Relaxed structures: Fd-3m Ca2Ta2O7(100) on R-3c LaAlO3(01-12)

1 cell of Ca2Ta2O7(100) on 2 of LaAlO3(01-12), with [01-1] along [2-201]; the film is strained by +2.8% and +2.6% in the plane and −1.8% along its normal. The learned potential PET-MAD placed the film on the substrate, for up to three pairs of terminations. DFT then relaxed up to 6 Å on each side of the interface, with the rest of the substrate held and the rest of the film rigid, and the same atoms of each slab alone.

The interface (20 Al, 14 Ca, 20 La, 109 O and 14 Ta atoms), relaxed in r2SCAN+rVV10:
177
Lattice="5.3394 5.3496 0 -5.3394 5.3496 0 0 0 51.84" pbc="T T F"
O -0.032 0.325 6.634
O -0.032 5.674 6.634
La -0.033 2.429 6.906
La -0.033 7.779 6.906
O -1.373 3.921 8.417
O 1.272 3.896 8.426
Al -0.04 5.266 8.426
O 1.272 9.245 8.426
O -1.373 9.271 8.417
Al -0.04 10.616 8.426
O -1.364 1.41 8.67
O 1.316 1.389 8.667
O 1.316 6.739 8.667
O -1.364 6.76 8.67
Al -2.706 2.71 8.751
Al 2.634 2.71 8.751
O -0.031 5.194 10.397
La -2.716 5.379 10.366
La 2.624 5.379 10.366
O -0.031 10.543 10.397
La -0.044 2.684 10.491
O -2.698 2.849 10.519
O 2.642 2.849 10.519
La -0.044 8.033 10.491
O 1.229 1.413 12.239
O -1.441 6.612 12.239
O 3.899 6.612 12.239
O 1.229 6.762 12.239
Al 2.639 2.675 12.345
Al -0.031 5.35 12.345
Al 5.309 5.35 12.345
Al 2.639 8.024 12.345
O -1.29 3.937 12.451
O -3.96 4.087 12.451
O 1.38 4.087 12.451
O -1.29 9.287 12.451
O -0.025 0.15 14.235
La -0.025 2.675 14.235
La -2.695 5.35 14.235
La 2.644 5.35 14.235
O -0.025 5.5 14.235
O -2.695 7.874 14.235
O 2.644 7.874 14.235
La -0.025 8.024 14.235
O 1.239 3.937 16.018
O -1.431 4.087 16.018
O 3.909 4.087 16.018
O 1.239 9.287 16.018
Al 2.649 2.675 16.124
Al -0.02 5.35 16.124
Al 5.319 5.35 16.124
Al 2.649 8.024 16.124
O -1.28 1.413 16.231
O -3.949 6.612 16.231
O 1.39 6.612 16.231
O -1.28 6.762 16.231
La -0.015 2.675 18.014
O -2.685 2.825 18.014
O 2.654 2.825 18.014
O -0.015 5.199 18.014
La -2.685 5.35 18.014
La 2.654 5.35 18.014
La -0.015 8.024 18.014
O -0.015 10.549 18.014
O 1.249 1.413 19.797
O -1.42 6.612 19.797
O 3.919 6.612 19.797
O 1.249 6.762 19.797
Al 2.65 2.678 19.902
O -3.941 4.099 19.912
Al -5.327 5.342 19.905
Al 0.004 5.345 19.902
Al 2.633 8.038 19.883
O -1.274 3.938 20.023
O 1.406 4.09 20
O -1.272 9.297 20.059
La 0.023 2.665 21.791
La -2.636 5.349 21.759
La 2.633 5.357 21.847
O 0.008 5.493 21.817
O -2.717 7.802 21.791
La -0.04 8.011 21.789
O 2.458 7.999 21.762
O -5.099 5.436 21.855
O 4.037 4.045 23.338
O -1.274 1.487 23.486
O 1.263 3.872 23.499
O -1.481 4.067 23.54
Al 2.673 7.992 23.55
Al 2.709 2.729 23.649
Al 0.023 5.205 23.725
Al 5.249 5.424 23.722
O 1.438 6.595 23.849
O -1.282 6.767 23.834
O -3.931 6.617 24.053
O 1.377 9.155 24.268
Ca -2.561 5.336 25.4
O 2.876 3.198 25.505
O -0.138 5.115 25.545
O 4.732 5.495 25.494
La 0.099 7.52 25.604
La 0.415 2.564 25.945
Ta 3.307 4.788 26.46
O 2.963 6.759 27.164
O -3.796 6.466 27.367
O 1.681 4.318 27.599
O -0.891 9.278 27.565
O -0.425 6.524 27.812
O -0.998 3.586 28.148
Ta 0.264 5.065 28.674
Ca -2.279 7.688 28.822
Ta 3.111 7.542 28.905
Ca -4.863 4.997 29.033
O 1.719 6.308 29.548
O -3.068 3.634 29.916
O -0.901 1.415 29.962
O 1.012 3.577 30.109
O -0.953 5.576 30.186
O -0.957 8.945 30.234
O -3.627 6.254 30.698
Ta 0.407 2.304 31.361
Ta -2.305 4.921 31.371
Ca 3.016 4.904 31.395
Ca 0.348 7.54 31.36
O -0.987 3.554 32.039
O -0.355 0.879 32.643
O 1.686 2.913 32.642
O -3.661 4.179 32.639
O -1.619 6.223 32.648
O 1.683 6.235 32.643
O -0.985 8.907 33.242
Ca 0.337 4.907 33.916
Ta -2.271 7.613 33.902
Ca 3.007 7.583 33.927
Ta 0.398 10.286 33.942
O -3.653 6.231 34.599
O -0.986 3.559 35.199
O 2.316 3.553 35.198
O 4.356 5.589 35.198
O -0.988 6.853 35.201
O 1.052 8.898 35.193
O 1.682 6.229 35.802
Ca 0.374 2.24 36.473
Ca -2.296 4.915 36.482
Ta 2.991 4.923 36.462
Ta 0.322 7.597 36.493
O -0.987 8.904 37.151
O 1.678 4.179 37.75
O -3.656 6.235 37.755
O -0.355 6.228 37.754
O 3.721 6.223 37.759
O 1.686 8.263 37.754
O -0.985 3.557 38.353
Ta 0.357 4.921 39.01
Ca -2.312 7.6 39.008
Ta 2.948 7.645 39.048
Ca 0.348 10.232 39.065
O 1.681 6.211 39.649
O -3.008 3.651 40.165
O -0.981 5.705 40.249
O -1.044 8.93 40.3
O -1.065 1.409 40.416
O 1.038 3.666 40.514
O -3.731 6.383 40.907
Ta 0.15 2.272 41.517
Ca 2.887 4.964 41.542
Ta -2.276 5.146 41.576
Ca 0.084 7.551 41.767
O -1.104 3.578 42.197
O -3.768 4.162 42.559
O 1.9 6.582 42.703
O -1.696 6.282 42.815
O 0.179 1.494 43.313
O -1.12 9.45 43.349
Ta 0.411 10.284 43.8
Ca -2.554 2.666 43.893
O -4.121 4.16 45.21

The strained slab of Fd-3m Ca2Ta2O7(100) alone (14 Ca, 49 O and 14 Ta atoms), relaxed in r2SCAN+rVV10:
77
Lattice="5.3394 5.3496 0 -5.3394 5.3496 0 0 0 33.6" pbc="T T F"
O 3.19 4.878 6.609
Ta 2.972 5.011 8.336
Ca 0.165 2.342 8.358
O 3.307 6.847 8.908
O 1.318 4.241 8.954
O -1.11 9.367 9.185
O -0.564 6.343 9.405
O -4.059 6.518 9.592
O -1.043 3.554 10.024
Ta 0.165 5.088 10.411
Ca -2.249 7.568 10.511
Ta 3.133 7.536 10.75
Ca 0.387 10.212 10.755
O 1.724 6.215 11.082
O -3.095 3.549 11.775
O -0.975 1.368 11.853
O 1.048 3.531 11.858
O -0.977 5.593 11.936
O -0.992 8.845 12.002
O -3.642 6.19 12.541
Ta 0.441 2.284 13.119
Ca 3.036 4.827 13.2
Ta -2.307 4.895 13.174
Ca 0.304 7.535 13.209
O -0.971 3.535 13.827
O -0.34 0.859 14.431
O 1.702 2.894 14.43
O -3.646 4.159 14.426
O -1.603 6.204 14.436
O 1.699 6.216 14.431
O -0.969 8.888 15.03
Ca 0.353 4.887 15.704
Ta -2.256 7.594 15.689
Ca 3.022 7.564 15.715
Ta 0.414 10.267 15.73
O -3.638 6.212 16.387
O -0.97 3.54 16.987
O 2.331 3.533 16.986
O 4.371 5.57 16.986
O -0.972 6.834 16.989
O 1.067 8.879 16.981
O 1.698 6.209 17.59
Ta 3.007 4.904 18.249
Ca 0.39 2.221 18.261
Ca -2.281 4.896 18.27
Ta 0.338 7.577 18.281
O -0.971 8.885 18.938
O 1.694 4.16 19.538
O -3.641 6.216 19.542
O -0.34 6.209 19.542
O 3.736 6.204 19.547
O 1.702 8.244 19.541
O -0.969 3.538 20.141
Ta 0.373 4.902 20.797
Ca -2.296 7.581 20.796
Ta 2.963 7.626 20.836
Ca 0.363 10.213 20.852
O 1.697 6.192 21.437
O -2.992 3.632 21.952
O -0.966 5.686 22.037
O -1.029 8.911 22.088
O -1.049 1.389 22.204
O 1.054 3.647 22.302
O -3.715 6.364 22.694
Ta 0.166 2.252 23.304
Ca 2.902 4.945 23.33
Ta -2.26 5.127 23.363
Ca 0.1 7.532 23.555
O -1.089 3.558 23.984
O -3.753 4.143 24.346
O 1.916 6.563 24.491
O -1.68 6.262 24.603
O 0.194 1.475 25.101
O -1.105 9.431 25.137
Ta 0.427 10.264 25.587
Ca -2.538 2.647 25.681
O -4.106 4.141 26.998
